Relaxed surfaces of ScZr3 (Pm-3m)

Miller indices refer to the conventional cell with roughly a = 4.5 Å. A slab's termination, or an adsorbate's site, needn't be the most stable one. Unless it was free, the lattice is the bulk crystal's, which may come from another functional.

A (100) slab (3 Sc and 9 Zr atoms), relaxed in r2SCAN+rVV10 with the first 4 atoms held:
12
Lattice="4.5256 0 0 0 4.5256 0 0 0 26.3141" pbc="T T F"
Sc 0 0 12.026
Zr 2.263 2.263 12.026
Zr 2.263 0 14.288
Zr 0 2.263 14.288
Sc 0 0 7.518
Zr 2.263 2.263 7.652
Zr 2.263 0 9.669
Zr 0 2.263 9.669
Sc 0 0 16.652
Zr 2.263 2.263 16.687
Zr 2.263 0 18.767
Zr 0 2.263 18.767

A (221) slab (7 Sc and 21 Zr atoms), relaxed in r2SCAN+rVV10:
28
Lattice="6.4002 0 0 3.2001 9.6003 0 0 0 25.5598" pbc="T T F"
Zr 6.28 1.498 8.022
Sc 6.288 8.944 8.22
Zr 3.085 8.369 8.44
Zr 4.609 5.942 9.099
Zr 7.962 5.944 9.1
Sc 3.087 2.999 9.511
Zr 6.286 3.316 9.976
Zr 1.399 0.47 10.543
Zr 4.771 0.47 10.547
Zr 6.286 7.484 11.055
Sc 3.087 7.395 11.458
Zr 4.619 4.752 11.939
Zr 7.956 4.752 11.941
Zr 3.086 2.133 12.78
Sc 6.287 2.133 12.78
Zr 4.756 9.115 13.619
Zr 7.819 9.115 13.62
Sc 6.287 6.473 14.101
Zr 3.086 6.383 14.505
Zr 1.399 3.797 15.017
Zr 4.771 3.797 15.013
Zr 6.286 0.951 15.584
Sc 3.087 1.268 16.048
Zr 4.762 7.923 16.46
Zr 7.809 7.926 16.461
Zr 6.285 5.498 17.12
Sc 3.088 4.923 17.34
Zr 6.28 2.769 17.538

A (111) slab (6 Sc and 18 Zr atoms), relaxed in r2SCAN+rVV10:
24
Lattice="6.4002 0 0 3.2001 5.5427 0 0 0 28.0644" pbc="T T F"
Sc 0 0 7.345
Zr 4.882 2.818 7.664
Zr 7.919 2.818 7.664
Zr 6.4 5.449 7.664
Zr 1.58 0.912 9.982
Zr 4.821 0.912 9.982
Zr 3.2 3.719 9.982
Sc 6.4 3.695 10.207
Sc 3.2 1.848 12.642
Zr 6.4 1.82 12.793
Zr 4.776 4.633 12.793
Zr 8.024 4.633 12.793
Zr 3.2 0.028 15.272
Zr 1.624 2.758 15.272
Zr 4.776 2.758 15.272
Sc 0 0 15.423
Sc 6.4 3.695 17.857
Zr 1.62 0.936 18.082
Zr 4.78 0.936 18.082
Zr 3.2 3.672 18.082
Zr 6.4 1.942 20.4
Zr 4.882 4.572 20.4
Zr 7.919 4.572 20.4
Sc 3.2 1.848 20.719

A (320) slab (18 Sc and 54 Zr atoms), relaxed in r2SCAN+rVV10:
72
Lattice="9.0513 0 0 0 16.3174 0 0 0 26.2966" pbc="T T F"
Zr 2.205 15.849 7.74
Zr 9.04 7.323 7.907
Sc 0.179 12.671 8.145
Sc 4.361 12.492 8.156
Zr 7.055 4.824 8.306
Zr 2.01 4.904 8.326
Zr 6.399 7.633 8.762
Zr 2.687 7.693 8.75
Zr 4.71 15.595 8.876
Zr 8.765 15.623 8.868
Sc 0.114 2.458 9.309
Sc 4.43 2.532 9.289
Zr 2.164 10.663 9.539
Zr 6.889 10.652 9.476
Zr 4.53 5.679 9.986
Zr 6.752 13.718 10.026
Zr 2.325 13.863 10.043
Zr 9.046 5.512 10.338
Zr 2.326 0.535 10.612
Zr 6.757 0.631 10.673
Sc 9.02 8.852 10.686
Sc 4.557 8.863 10.753
Zr 2.303 3.722 11.229
Zr 6.746 3.732 11.215
Zr 4.531 11.926 11.186
Zr 9.034 11.973 11.162
Zr 2.231 6.983 11.798
Zr 6.831 6.952 11.83
Sc 8.991 15.065 11.947
Sc 4.594 15.056 11.981
Zr 9.042 1.918 12.436
Zr 4.526 1.941 12.477
Zr 2.287 10.032 12.533
Zr 6.778 10.086 12.555
Sc 4.524 5.094 13.033
Zr 2.269 13.2 13.149
Zr 6.795 13.159 13.148
Sc 9.05 4.948 13.264
Zr 2.252 16.273 13.741
Zr 6.813 0.009 13.764
Zr 0 8.1 13.819
Zr 4.517 8.124 13.861
Sc 0.068 11.303 14.316
Sc 4.465 11.294 14.349
Zr 2.305 3.09 14.467
Zr 6.757 3.058 14.498
Zr 2.22 6.309 15.082
Zr 6.828 6.32 15.068
Zr 0.005 14.433 15.11
Zr 4.509 14.386 15.135
Sc 0.031 1.178 15.543
Sc 4.494 1.189 15.611
Zr 2.231 9.411 15.624
Zr 6.851 9.507 15.684
Zr 4.52 4.53 15.958
Zr 0.004 4.363 16.311
Zr 6.851 12.496 16.254
Zr 2.226 12.641 16.27
Zr 2.363 15.707 16.821
Zr 6.689 15.696 16.758
Sc 8.955 7.51 17.008
Sc 4.639 7.583 16.987
Zr 4.239 10.735 17.428
Zr 0.184 10.764 17.42
Zr 7.212 2.348 17.547
Zr 1.873 2.408 17.535
Zr 6.536 5.138 17.97
Zr 2.53 5.217 17.991
Sc 8.887 13.867 18.14
Sc 4.705 13.688 18.152
Zr 4.514 2.719 18.39
Zr 6.731 10.51 18.556

A (311) slab (8 Sc and 24 Zr atoms), relaxed in r2SCAN+rVV10 with the first 12 atoms held:
32
Lattice="6.4002 0 0 3.2001 10.6135 0 0 0 25.9162" pbc="T T F"
Zr 1.6 1.447 11.594
Zr 4.8 1.447 11.594
Sc 3.2 6.754 11.594
Zr 6.4 6.754 11.594
Zr 3.2 3.859 12.958
Sc 6.4 3.859 12.958
Zr 4.8 9.166 12.958
Zr 8 9.166 12.958
Sc 3.2 0.965 14.323
Zr 6.4 0.965 14.323
Zr 4.8 6.272 14.323
Zr 8 6.272 14.323
Zr 4.835 10.008 7.734
Zr 7.965 10.008 7.734
Sc 6.4 1.859 8.779
Zr 3.2 1.704 8.906
Zr 4.795 7.255 9.006
Zr 8.005 7.255 9.006
Zr 3.2 9.621 10.221
Sc 6.4 9.589 10.3
Zr 1.612 4.319 10.36
Zr 4.788 4.319 10.36
Zr 6.4 8.681 15.532
Sc 3.2 8.665 15.605
Zr 1.618 3.385 15.683
Zr 4.782 3.385 15.683
Zr 3.2 5.753 16.829
Zr 1.615 0.576 16.975
Zr 4.785 0.576 16.975
Sc 6.4 5.737 17.016
Zr 6.4 2.748 18.121
Sc 3.2 2.993 18.26

A (221) slab (7 Sc and 21 Zr atoms), relaxed in r2SCAN+rVV10 with the first 12 atoms held:
28
Lattice="6.4002 0 0 3.2001 9.6003 0 0 0 24.8055" pbc="T T F"
Zr 3.2 8.534 10.517
Sc 6.4 8.534 10.517
Zr 4.8 5.867 11.271
Zr 8 5.867 11.271
Sc 3.2 3.2 12.026
Zr 6.4 3.2 12.026
Zr 1.6 0.533 12.78
Zr 4.8 0.533 12.78
Sc 3.2 7.467 13.534
Zr 6.4 7.467 13.534
Zr 1.6 4.8 14.288
Zr 4.8 4.8 14.288
Zr 3.2 0.111 7.745
Sc 6.4 0.149 7.661
Zr 4.823 7.085 8.402
Zr 7.977 7.085 8.402
Sc 6.4 4.259 8.992
Zr 3.2 4.264 9.112
Zr 1.653 1.565 9.87
Zr 4.747 1.565 9.87
Sc 6.4 2.143 14.983
Zr 3.2 2.16 15.011
Zr 4.818 9.043 15.69
Zr 7.982 9.043 15.69
Zr 3.2 6.265 16.394
Sc 6.4 6.313 16.539
Zr 1.624 3.648 17.082
Zr 4.776 3.648 17.082

A (211) slab (7 Sc and 21 Zr atoms), relaxed in r2SCAN+rVV10 with the first 12 atoms held:
28
Lattice="6.4002 0 0 0 7.8386 0 0 0 27.0093" pbc="T T F"
Sc 0 2.613 11.195
Zr 3.2 2.613 11.195
Zr 1.6 5.226 12.119
Zr 4.8 5.226 12.119
Zr 0 0 13.043
Sc 3.2 0 13.043
Zr 1.6 2.613 13.967
Zr 4.8 2.613 13.967
Sc 0 5.226 14.89
Zr 3.2 5.226 14.89
Zr 1.6 0 15.814
Zr 4.8 0 15.814
Sc 0 7.725 7.676
Zr 3.2 0.177 7.792
Zr 1.569 2.527 8.509
Zr 4.832 2.527 8.509
Sc 3.2 5.308 9.374
Zr 0 5.204 9.508
Zr 1.573 0.022 10.314
Zr 4.828 0.022 10.314
Sc 3.2 2.639 16.64
Zr 0 2.606 16.729
Zr 1.609 5.209 17.533
Zr 4.792 5.209 17.533
Zr 3.2 0.219 18.512
Sc 0 0.072 18.653
Zr 1.637 2.687 19.257
Zr 4.763 2.687 19.257

A (210) slab (7 Sc and 21 Zr atoms), relaxed in r2SCAN+rVV10 with the first 10 atoms held:
28
Lattice="4.5256 0 0 0 10.1196 0 0 0 29.1675" pbc="T T F"
Sc 0 4.048 12.56
Zr 2.263 9.108 12.56
Zr 2.263 2.024 13.572
Zr 0 7.084 13.572
Sc 0 0 14.584
Zr 2.263 5.06 14.584
Zr 0 3.036 15.596
Zr 2.263 8.096 15.596
Zr 2.263 1.012 16.608
Sc 0 6.072 16.608
Zr 0 8.882 7.677
Sc 0 1.88 8.465
Zr 2.263 7.03 8.675
Zr 2.263 9.968 9.503
Zr 0 5.061 9.64
Zr 2.263 3.029 10.545
Sc 0 8.034 10.562
Zr 0 1.044 11.43
Zr 2.263 6.031 11.526
Zr 2.263 4.027 17.679
Zr 0 9.141 17.667
Sc 0 2.046 18.665
Zr 2.263 7.146 18.699
Zr 2.263 0.015 19.496
Zr 0 5.087 19.642
Zr 2.263 3.188 20.597
Sc 0 8.11 20.606
Zr 2.263 5.97 21.456

A (311) slab (8 Sc and 24 Zr atoms), relaxed in r2SCAN+rVV10:
32
Lattice="6.4002 0 0 3.2001 10.6135 0 0 0 24.5517" pbc="T T F"
Sc 3.2 10.595 7.598
Zr 3.2 0.223 7.748
Zr 1.656 5.226 7.717
Zr 4.744 5.226 7.717
Sc 6.4 7.792 8.687
Zr 1.627 2.442 8.944
Zr 4.773 2.442 8.944
Zr 3.2 7.57 8.867
Zr 6.4 4.936 10.195
Zr 4.782 10.128 10.178
Zr 8.018 10.128 10.178
Sc 3.2 4.791 10.338
Zr 3.2 1.868 11.522
Zr 4.786 7.25 11.482
Zr 8.014 7.25 11.482
Sc 6.4 1.96 11.6
Sc 6.4 9.619 12.952
Zr 3.2 9.71 13.03
Zr 1.614 4.328 13.07
Zr 4.786 4.328 13.07
Sc 3.2 6.787 14.214
Zr 1.618 1.45 14.374
Zr 4.782 1.45 14.374
Zr 6.4 6.643 14.357
Zr 4.773 9.137 15.608
Zr 8.028 9.137 15.608
Zr 3.2 4.008 15.685
Sc 6.4 3.786 15.865
Zr 6.4 0.742 16.803
Zr 4.744 6.353 16.834
Zr 8.056 6.353 16.834
Sc 3.2 0.984 16.954

A (211) slab (14 Sc and 42 Zr atoms), relaxed in r2SCAN+rVV10:
56
Lattice="6.4002 0 0 0 15.6772 0 0 0 27.9331" pbc="T T F"
Sc 3.2 12.925 7.68
Zr 0 13.3 7.845
Zr 1.686 15.583 8.524
Zr 4.714 15.583 8.524
Zr 1.648 7.757 8.613
Zr 4.752 7.757 8.613
Sc 0 2.684 9.21
Sc 0 10.472 9.229
Zr 3.2 2.515 9.355
Zr 3.2 10.287 9.421
Zr 1.644 13.058 10.332
Zr 4.756 13.058 10.332
Zr 1.615 5.283 10.386
Zr 4.786 5.283 10.386
Zr 0 0.003 11.044
Zr 0 7.888 11.137
Sc 3.2 0 11.237
Sc 3.2 7.813 11.253
Zr 1.599 2.642 11.943
Zr 4.801 2.642 11.943
Zr 1.633 10.457 12.072
Zr 4.767 10.457 12.072
Sc 0 5.24 13.038
Zr 3.2 5.207 13.046
Sc 0 13.104 13.126
Zr 3.2 13.063 13.132
Zr 1.6 0 13.967
Zr 4.8 0 13.967
Zr 1.6 7.839 13.967
Zr 4.8 7.839 13.967
Zr 0 2.615 14.801
Sc 3.2 2.574 14.807
Sc 3.2 10.438 14.895
Zr 0 10.47 14.887
Zr 1.567 5.22 15.861
Zr 4.834 5.22 15.861
Zr 1.601 13.035 15.991
Zr 4.799 13.035 15.991
Sc 0 0 16.696
Sc 0 7.864 16.68
Zr 3.2 7.79 16.796
Zr 3.2 15.674 16.889
Zr 1.586 10.395 17.547
Zr 4.815 10.395 17.547
Zr 1.556 2.619 17.601
Zr 4.844 2.619 17.601
Zr 0 5.391 18.512
Zr 0 13.162 18.578
Sc 3.2 5.205 18.704
Sc 3.2 12.993 18.723
Zr 1.552 7.921 19.32
Zr 4.848 7.921 19.32
Zr 1.514 0.094 19.409
Zr 4.886 0.094 19.409
Zr 3.2 2.378 20.088
Sc 0 2.752 20.253

A (310) slab (8 Sc and 24 Zr atoms), relaxed in r2SCAN+rVV10 with the first 12 atoms held:
32
Lattice="4.5256 0 0 0 14.3113 0 0 0 27.1646" pbc="T T F"
Zr 2.263 2.147 11.793
Zr 2.263 9.302 11.793
Zr 0 0 12.509
Sc 0 7.156 12.509
Zr 2.263 5.009 13.225
Zr 2.263 12.165 13.225
Sc 0 2.862 13.94
Zr 0 10.018 13.94
Zr 2.263 0.716 14.656
Zr 2.263 7.871 14.656
Zr 0 5.725 15.371
Sc 0 12.88 15.371
Zr 2.263 0.613 7.703
Zr 0 12.867 8.374
Zr 2.263 3.428 9.008
Zr 2.263 10.704 9.07
Sc 0 1.4 9.63
Zr 0 8.551 9.787
Zr 2.263 13.507 10.353
Zr 2.263 6.414 10.491
Zr 0 4.255 11.052
Sc 0 11.38 11.056
Zr 2.263 10.783 16.086
Zr 2.263 3.627 16.152
Sc 0 8.577 16.722
Zr 0 1.478 16.825
Zr 2.263 6.43 17.286
Zr 2.263 13.569 17.511
Zr 0 11.53 18.113
Sc 0 4.328 18.164
Zr 2.263 2.104 18.721
Sc 0 0.012 19.509

A (110) slab (5 Sc and 15 Zr atoms), relaxed in r2SCAN+rVV10 with the first 8 atoms held:
20
Lattice="4.5256 0 0 0 6.4002 0 0 0 29.4005" pbc="T T F"
Zr 2.263 1.6 12.3
Zr 2.263 4.8 12.3
Sc 0 0 13.9
Zr 0 3.2 13.9
Zr 2.263 1.6 15.5
Zr 2.263 4.8 15.5
Zr 0 0 17.1
Sc 0 3.2 17.1
Sc 0 0 7.558
Zr 0 3.2 7.677
Zr 2.263 1.659 9.139
Zr 2.263 4.741 9.139
Zr 0 0 10.64
Sc 0 3.2 10.748
Zr 2.263 1.6 18.737
Zr 2.263 4.801 18.737
Sc 0 0 20.317
Zr 0 3.2 20.309
Zr 2.263 1.675 21.778
Zr 2.263 4.725 21.778
